Relaxed structures from a DFT study of an adlayer of (CH3)3CN on Si-terminated tetragonal WSi2(112)

They can include metastable forms and reference structures, such as a clean host or a free molecule. Learned potentials proposed many of the starting structures, and made any amorphous part.

A slab (C24H54N6Si60W24), relaxed in rev-vdW-DF2 with the first 48 atoms held:
168
Lattice="12.8777 0 0 -3.2607 9.6582 0 0 0 27.5" pbc="T T F"
Si 3.079 3.092 6
Si 9.518 3.092 6
Si -0.154 6.311 6
Si 6.285 6.311 6
Si 3.051 9.531 6
Si 9.49 9.531 6
Si 5.51 2.3 6.67
Si 11.949 2.3 6.67
Si 2.276 5.519 6.67
Si 8.715 5.519 6.67
Si -0.957 8.739 6.67
Si 5.482 8.739 6.67
W 1.479 1.485 7.322
W 7.918 1.485 7.322
W 4.685 4.705 7.322
W 11.124 4.705 7.322
W 1.451 7.924 7.322
W 7.89 7.924 7.322
Si 3.887 0.671 7.973
Si 10.326 0.671 7.973
Si 0.654 3.89 7.973
Si 7.093 3.89 7.973
Si 3.86 7.109 7.973
Si 10.299 7.109 7.973
Si 3.085 3.098 8.643
Si 9.524 3.098 8.643
Si -0.148 6.317 8.643
Si 6.29 6.317 8.643
Si 3.057 9.537 8.643
Si 9.496 9.537 8.643
W 5.493 2.283 9.294
W 11.932 2.283 9.294
W 2.26 5.503 9.294
W 8.699 5.503 9.294
W -0.973 8.722 9.294
W 5.465 8.722 9.294
Si 1.462 1.468 9.946
Si 7.901 1.468 9.946
Si 4.668 4.688 9.946
Si 11.107 4.688 9.946
Si 1.435 7.907 9.946
Si 7.874 7.907 9.946
Si 3.893 0.676 10.616
Si 10.332 0.676 10.616
Si 0.66 3.896 10.616
Si 7.099 3.896 10.616
Si 3.866 7.115 10.616
Si 10.304 7.115 10.616
W 3.064 3.105 11.308
W 9.535 3.079 11.31
W -0.164 6.304 11.327
W 6.263 6.317 11.306
W 3.063 9.521 11.274
W 9.477 9.521 11.32
Si -0.923 8.691 11.829
Si 5.511 2.298 11.919
Si 11.932 2.317 11.863
Si 2.264 5.527 11.937
Si 5.485 8.716 11.872
Si 8.679 5.482 12.003
Si 1.497 1.511 12.627
Si 11.115 4.698 12.639
Si 1.493 7.94 12.627
Si 7.903 1.497 12.662
Si 4.682 4.723 12.727
Si 7.877 7.934 12.668
W 3.924 0.675 13.135
W 10.352 0.702 13.181
W 7.052 3.849 13.199
W 0.687 3.944 13.206
W 3.856 7.115 13.213
W 10.361 7.158 13.251
Si 3.34 3.001 13.893
Si 9.345 3.32 13.892
Si 6.58 6.205 13.887
Si 3.029 9.548 13.869
Si 9.393 9.535 13.941
Si -0.365 6.109 14.157
Si -1.123 9.086 14.176
Si -0.736 2.251 14.282
Si 5.348 8.957 14.296
Si 2.115 5.74 14.561
N 10.441 2.268 14.883
N 5.462 7.244 14.883
N 2.202 3.931 14.967
Si 5.827 2.221 15.061
N 0.735 6.5 15.485
Si 9.505 6.638 15.485
H 2.357 8.486 15.721
H 1.414 1.434 15.771
H 5.298 4.842 16.033
H 0.95 9.497 15.981
H 8.513 0.845 16.188
H -1.083 8.664 16.216
H 3.138 1.549 16.289
H 8.091 2.555 16.337
C 10.219 2.19 16.375
H -0.101 3.192 16.383
C 2.008 3.419 16.406
H 3.336 6.765 16.4
C 5.473 6.978 16.372
C 1.54 8.689 16.419
H 11.17 0.232 16.482
C 2.116 1.899 16.479
H 11.161 4.186 16.523
H 6.932 5.356 16.496
C 8.8 1.789 16.673
N 5.615 1.99 16.658
C 5.861 5.543 16.658
C 0.704 7.447 16.663
H 7.461 7.819 16.708
H 0.381 4.823 16.787
H 3.928 8.367 16.808
C 0.637 3.776 16.933
H 9.432 4.152 16.861
C 4.122 7.302 16.938
H 6.105 8.975 16.866
C 11.195 1.194 17.005
H 12.235 1.542 17.005
C 10.366 3.589 16.98
H 3.208 5.102 17.027
H -1.418 7.126 17.036
C -0.698 7.939 16.962
C 6.428 7.946 17.046
H 4.057 3.551 17.06
N 9.395 6.637 17.064
C 3.1 4.045 17.257
H 1.967 9.047 17.349
H 1.83 1.575 17.492
H 7.22 0.233 17.682
H 5.632 5.329 17.706
H 8.695 1.684 17.757
H 2.085 6.242 17.927
H -0.684 8.503 17.906
H 0.566 3.512 18
C 1.131 6.761 17.985
H 4.08 7.072 18.013
H 10.91 1.031 18.056
C 5.7 1.787 18.104
H 10.567 3.499 18.058
H 6.396 7.787 18.133
H 7.093 3.446 18.327
H 2.853 3.961 18.326
H 0.38 6.045 18.332
H 3.904 0.52 18.359
C 6.679 0.636 18.532
C 9.381 6.727 18.515
H -2.926 8.835 18.459
H -1.765 5.359 18.642
H 3.624 2.228 18.745
H 7.285 6.086 18.698
H 8.213 8.582 18.73
C 4.354 1.42 18.791
C 6.189 3.065 18.814
H 5.42 3.846 18.792
H 1.222 7.542 18.756
H 8.479 4.802 18.967
C 9.21 8.196 18.96
H 2.884 9.465 19.019
C 8.263 5.866 19.128
C 10.696 6.219 19.175
H -1.418 7.001 19.229
H 7.42 1 19.26
H 4.558 1.221 19.856
H 6.414 2.856 19.873
H 9.363 8.272 20.049
H 10.477 5.908 20.208
H 8.215 6.04 20.214
